Relaxed structures from a DFT study of BF3 adsorbed on Rh(111)

They can include metastable forms and reference structures, such as a clean host or a free molecule. Learned potentials proposed many of the starting structures, and made any amorphous part.

A slab (BF3Rh64), relaxed in rev-vdW-DF2 with the first 32 atoms held:
68
Lattice="10.7803 0 0 -5.3901 9.336 0 0 0 22.5" pbc="T T F"
Rh 0 1.556 6
Rh 2.695 1.556 6
Rh 5.39 1.556 6
Rh 8.085 1.556 6
Rh -1.347 3.89 6
Rh 1.347 3.89 6
Rh 4.043 3.89 6
Rh 6.738 3.89 6
Rh -2.695 6.224 6
Rh 0 6.224 6
Rh 2.695 6.224 6
Rh 5.39 6.224 6
Rh -4.043 8.558 6
Rh -1.348 8.558 6
Rh 1.348 8.558 6
Rh 4.043 8.558 6
Rh 1.347 0.778 8.2
Rh 4.043 0.778 8.2
Rh 6.738 0.778 8.2
Rh 9.433 0.778 8.2
Rh 0 3.112 8.2
Rh 2.695 3.112 8.2
Rh 5.39 3.112 8.2
Rh 8.085 3.112 8.2
Rh -1.347 5.446 8.2
Rh 1.347 5.446 8.2
Rh 4.043 5.446 8.2
Rh 6.738 5.446 8.2
Rh -2.695 7.78 8.2
Rh 0 7.78 8.2
Rh 2.695 7.78 8.2
Rh 5.39 7.78 8.2
Rh 2.689 0.003 10.367
Rh 5.384 0.004 10.367
Rh 8.079 0.003 10.367
Rh 10.774 0.003 10.367
Rh 1.342 2.337 10.367
Rh 4.037 2.336 10.365
Rh 6.732 2.337 10.367
Rh 9.427 2.337 10.367
Rh -0.006 4.671 10.367
Rh 2.689 4.672 10.368
Rh 5.384 4.672 10.368
Rh 8.079 4.672 10.367
Rh -1.353 7.005 10.367
Rh 1.341 7.006 10.365
Rh 4.037 7.005 10.368
Rh 6.733 7.006 10.365
Rh -0.008 1.561 12.533
Rh 2.687 1.56 12.532
Rh 5.382 1.561 12.532
Rh 8.077 1.561 12.533
Rh -1.355 3.894 12.533
Rh 1.339 3.894 12.533
Rh 4.035 3.893 12.533
Rh 6.73 3.894 12.533
Rh -2.703 6.229 12.532
Rh -0.008 6.228 12.532
Rh 2.685 6.23 12.533
Rh 5.384 6.229 12.533
Rh -4.051 8.563 12.532
Rh -1.355 8.563 12.533
Rh 1.34 8.563 12.532
Rh 4.035 8.564 12.533
F 4.021 4.137 15.808
B 4.018 5.462 15.78
F 2.87 6.122 15.8
F 5.164 6.126 15.807

A slab (BF3Rh64), relaxed in rev-vdW-DF2 with the first 32 atoms held:
68
Lattice="10.7803 0 0 -5.3901 9.336 0 0 0 22.5" pbc="T T F"
Rh 0 1.556 6
Rh 2.695 1.556 6
Rh 5.39 1.556 6
Rh 8.085 1.556 6
Rh -1.347 3.89 6
Rh 1.347 3.89 6
Rh 4.043 3.89 6
Rh 6.738 3.89 6
Rh -2.695 6.224 6
Rh 0 6.224 6
Rh 2.695 6.224 6
Rh 5.39 6.224 6
Rh -4.043 8.558 6
Rh -1.348 8.558 6
Rh 1.348 8.558 6
Rh 4.043 8.558 6
Rh 1.347 0.778 8.2
Rh 4.043 0.778 8.2
Rh 6.738 0.778 8.2
Rh 9.433 0.778 8.2
Rh 0 3.112 8.2
Rh 2.695 3.112 8.2
Rh 5.39 3.112 8.2
Rh 8.085 3.112 8.2
Rh -1.347 5.446 8.2
Rh 1.347 5.446 8.2
Rh 4.043 5.446 8.2
Rh 6.738 5.446 8.2
Rh -2.695 7.78 8.2
Rh 0 7.78 8.2
Rh 2.695 7.78 8.2
Rh 5.39 7.78 8.2
Rh 2.689 0.004 10.367
Rh 5.384 0.003 10.367
Rh 8.08 0.004 10.368
Rh 10.774 0.004 10.368
Rh 1.343 2.338 10.365
Rh 4.037 2.337 10.367
Rh 6.731 2.338 10.365
Rh 9.427 2.337 10.368
Rh -0.006 4.671 10.367
Rh 2.689 4.671 10.367
Rh 5.384 4.671 10.367
Rh 8.079 4.671 10.367
Rh -1.353 7.005 10.367
Rh 1.342 7.005 10.367
Rh 4.037 7.004 10.365
Rh 6.732 7.005 10.367
Rh -0.006 1.561 12.533
Rh 2.687 1.56 12.532
Rh 5.382 1.56 12.532
Rh 8.075 1.562 12.533
Rh -1.355 3.896 12.533
Rh 1.34 3.895 12.532
Rh 4.035 3.894 12.533
Rh 6.73 3.895 12.532
Rh -2.703 6.229 12.533
Rh -0.008 6.229 12.533
Rh 2.687 6.228 12.532
Rh 5.382 6.229 12.532
Rh -4.05 8.562 12.533
Rh -1.355 8.562 12.533
Rh 1.339 8.562 12.533
Rh 4.035 8.561 12.533
B 9.408 0.79 15.786
F 8.253 1.437 15.811
F -0.233 1.466 15.812
F 4.035 8.801 15.81

A slab (BF3Rh64), relaxed in rev-vdW-DF2 with the first 32 atoms held:
68
Lattice="10.7803 0 0 -5.3901 9.336 0 0 0 22.5" pbc="T T F"
Rh 0 1.556 6
Rh 2.695 1.556 6
Rh 5.39 1.556 6
Rh 8.085 1.556 6
Rh -1.347 3.89 6
Rh 1.347 3.89 6
Rh 4.043 3.89 6
Rh 6.738 3.89 6
Rh -2.695 6.224 6
Rh 0 6.224 6
Rh 2.695 6.224 6
Rh 5.39 6.224 6
Rh -4.043 8.558 6
Rh -1.348 8.558 6
Rh 1.348 8.558 6
Rh 4.043 8.558 6
Rh 1.347 0.778 8.2
Rh 4.043 0.778 8.2
Rh 6.738 0.778 8.2
Rh 9.433 0.778 8.2
Rh 0 3.112 8.2
Rh 2.695 3.112 8.2
Rh 5.39 3.112 8.2
Rh 8.085 3.112 8.2
Rh -1.347 5.446 8.2
Rh 1.347 5.446 8.2
Rh 4.043 5.446 8.2
Rh 6.738 5.446 8.2
Rh -2.695 7.78 8.2
Rh 0 7.78 8.2
Rh 2.695 7.78 8.2
Rh 5.39 7.78 8.2
Rh 2.689 0.003 10.366
Rh 5.384 0.004 10.367
Rh 8.079 0.003 10.367
Rh 10.774 0.003 10.366
Rh 1.342 2.337 10.369
Rh 4.037 2.338 10.366
Rh 6.732 2.337 10.367
Rh 9.427 2.337 10.366
Rh -0.006 4.672 10.366
Rh 2.69 4.672 10.366
Rh 5.384 4.671 10.367
Rh 8.079 4.671 10.367
Rh -1.353 7.005 10.367
Rh 1.342 7.005 10.367
Rh 4.037 7.005 10.367
Rh 6.732 7.005 10.367
Rh -0.009 1.56 12.533
Rh 2.689 1.56 12.533
Rh 5.382 1.56 12.532
Rh 8.077 1.56 12.532
Rh -1.356 3.895 12.532
Rh 1.34 3.896 12.533
Rh 4.036 3.895 12.532
Rh 6.73 3.894 12.533
Rh -2.703 6.229 12.533
Rh -0.008 6.229 12.532
Rh 2.687 6.229 12.532
Rh 5.382 6.229 12.533
Rh -4.05 8.562 12.532
Rh -1.355 8.562 12.532
Rh 1.34 8.563 12.532
Rh 4.035 8.562 12.533
F 0.193 1.678 15.813
F 2.487 1.675 15.814
B 1.341 2.338 15.789
F 1.342 3.663 15.813

A slab (BF3Rh64), relaxed in rev-vdW-DF2 with the first 32 atoms held:
68
Lattice="10.7803 0 0 -5.3901 9.336 0 0 0 22.5" pbc="T T F"
Rh 0 1.556 6
Rh 2.695 1.556 6
Rh 5.39 1.556 6
Rh 8.085 1.556 6
Rh -1.347 3.89 6
Rh 1.347 3.89 6
Rh 4.043 3.89 6
Rh 6.738 3.89 6
Rh -2.695 6.224 6
Rh 0 6.224 6
Rh 2.695 6.224 6
Rh 5.39 6.224 6
Rh -4.043 8.558 6
Rh -1.348 8.558 6
Rh 1.348 8.558 6
Rh 4.043 8.558 6
Rh 1.347 0.778 8.2
Rh 4.043 0.778 8.2
Rh 6.738 0.778 8.2
Rh 9.433 0.778 8.2
Rh 0 3.112 8.2
Rh 2.695 3.112 8.2
Rh 5.39 3.112 8.2
Rh 8.085 3.112 8.2
Rh -1.347 5.446 8.2
Rh 1.347 5.446 8.2
Rh 4.043 5.446 8.2
Rh 6.738 5.446 8.2
Rh -2.695 7.78 8.2
Rh 0 7.78 8.2
Rh 2.695 7.78 8.2
Rh 5.39 7.78 8.2
Rh 2.69 0.004 10.365
Rh 5.384 0.003 10.367
Rh 8.079 0.004 10.365
Rh 10.774 0.003 10.368
Rh 1.342 2.337 10.367
Rh 4.037 2.337 10.367
Rh 6.732 2.337 10.367
Rh 9.427 2.337 10.367
Rh -0.006 4.671 10.367
Rh 2.689 4.671 10.367
Rh 5.384 4.67 10.365
Rh 8.079 4.671 10.367
Rh -1.353 7.005 10.367
Rh 1.342 7.005 10.367
Rh 4.037 7.006 10.368
Rh 6.732 7.006 10.368
Rh -0.008 1.562 12.533
Rh 2.687 1.561 12.532
Rh 5.382 1.56 12.533
Rh 8.078 1.561 12.532
Rh -1.355 3.894 12.533
Rh 1.339 3.895 12.533
Rh 4.035 3.894 12.532
Rh 6.73 3.895 12.532
Rh -2.702 6.228 12.533
Rh -0.008 6.229 12.533
Rh 2.686 6.228 12.533
Rh 5.383 6.227 12.533
Rh -4.049 8.563 12.533
Rh -1.355 8.562 12.532
Rh 1.34 8.562 12.532
Rh 4.033 8.564 12.533
F 5.398 6.487 15.812
B 5.378 7.811 15.784
F -4.265 8.49 15.808
F 4.222 8.457 15.808

A slab (BF3Rh64), relaxed in rev-vdW-DF2 with the first 32 atoms held:
68
Lattice="10.7803 0 0 -5.3901 9.336 0 0 0 22.5" pbc="T T F"
Rh 0 1.556 6
Rh 2.695 1.556 6
Rh 5.39 1.556 6
Rh 8.085 1.556 6
Rh -1.347 3.89 6
Rh 1.347 3.89 6
Rh 4.043 3.89 6
Rh 6.738 3.89 6
Rh -2.695 6.224 6
Rh 0 6.224 6
Rh 2.695 6.224 6
Rh 5.39 6.224 6
Rh -4.043 8.558 6
Rh -1.348 8.558 6
Rh 1.348 8.558 6
Rh 4.043 8.558 6
Rh 1.347 0.778 8.2
Rh 4.043 0.778 8.2
Rh 6.738 0.778 8.2
Rh 9.433 0.778 8.2
Rh 0 3.112 8.2
Rh 2.695 3.112 8.2
Rh 5.39 3.112 8.2
Rh 8.085 3.112 8.2
Rh -1.347 5.446 8.2
Rh 1.347 5.446 8.2
Rh 4.043 5.446 8.2
Rh 6.738 5.446 8.2
Rh -2.695 7.78 8.2
Rh 0 7.78 8.2
Rh 2.695 7.78 8.2
Rh 5.39 7.78 8.2
Rh 2.689 0.003 10.367
Rh 5.384 0.003 10.366
Rh 8.079 0.003 10.366
Rh 10.774 0.004 10.367
Rh 1.342 2.337 10.367
Rh 4.037 2.337 10.366
Rh 6.732 2.337 10.369
Rh 9.427 2.338 10.366
Rh -0.006 4.671 10.367
Rh 2.689 4.671 10.367
Rh 5.384 4.672 10.366
Rh 8.08 4.672 10.366
Rh -1.353 7.005 10.367
Rh 1.342 7.005 10.367
Rh 4.037 7.005 10.367
Rh 6.732 7.005 10.367
Rh -0.008 1.561 12.532
Rh 2.687 1.56 12.532
Rh 5.381 1.56 12.534
Rh 8.079 1.56 12.533
Rh -1.355 3.895 12.532
Rh 1.34 3.894 12.533
Rh 4.034 3.895 12.532
Rh 6.73 3.897 12.533
Rh -2.703 6.229 12.532
Rh -0.008 6.229 12.533
Rh 2.687 6.229 12.533
Rh 5.382 6.229 12.532
Rh -4.051 8.563 12.532
Rh -1.356 8.562 12.533
Rh 1.34 8.562 12.532
Rh 4.035 8.562 12.532
F 5.613 1.689 15.82
F 7.907 1.68 15.811
B 6.763 2.346 15.79
F 6.768 3.671 15.813
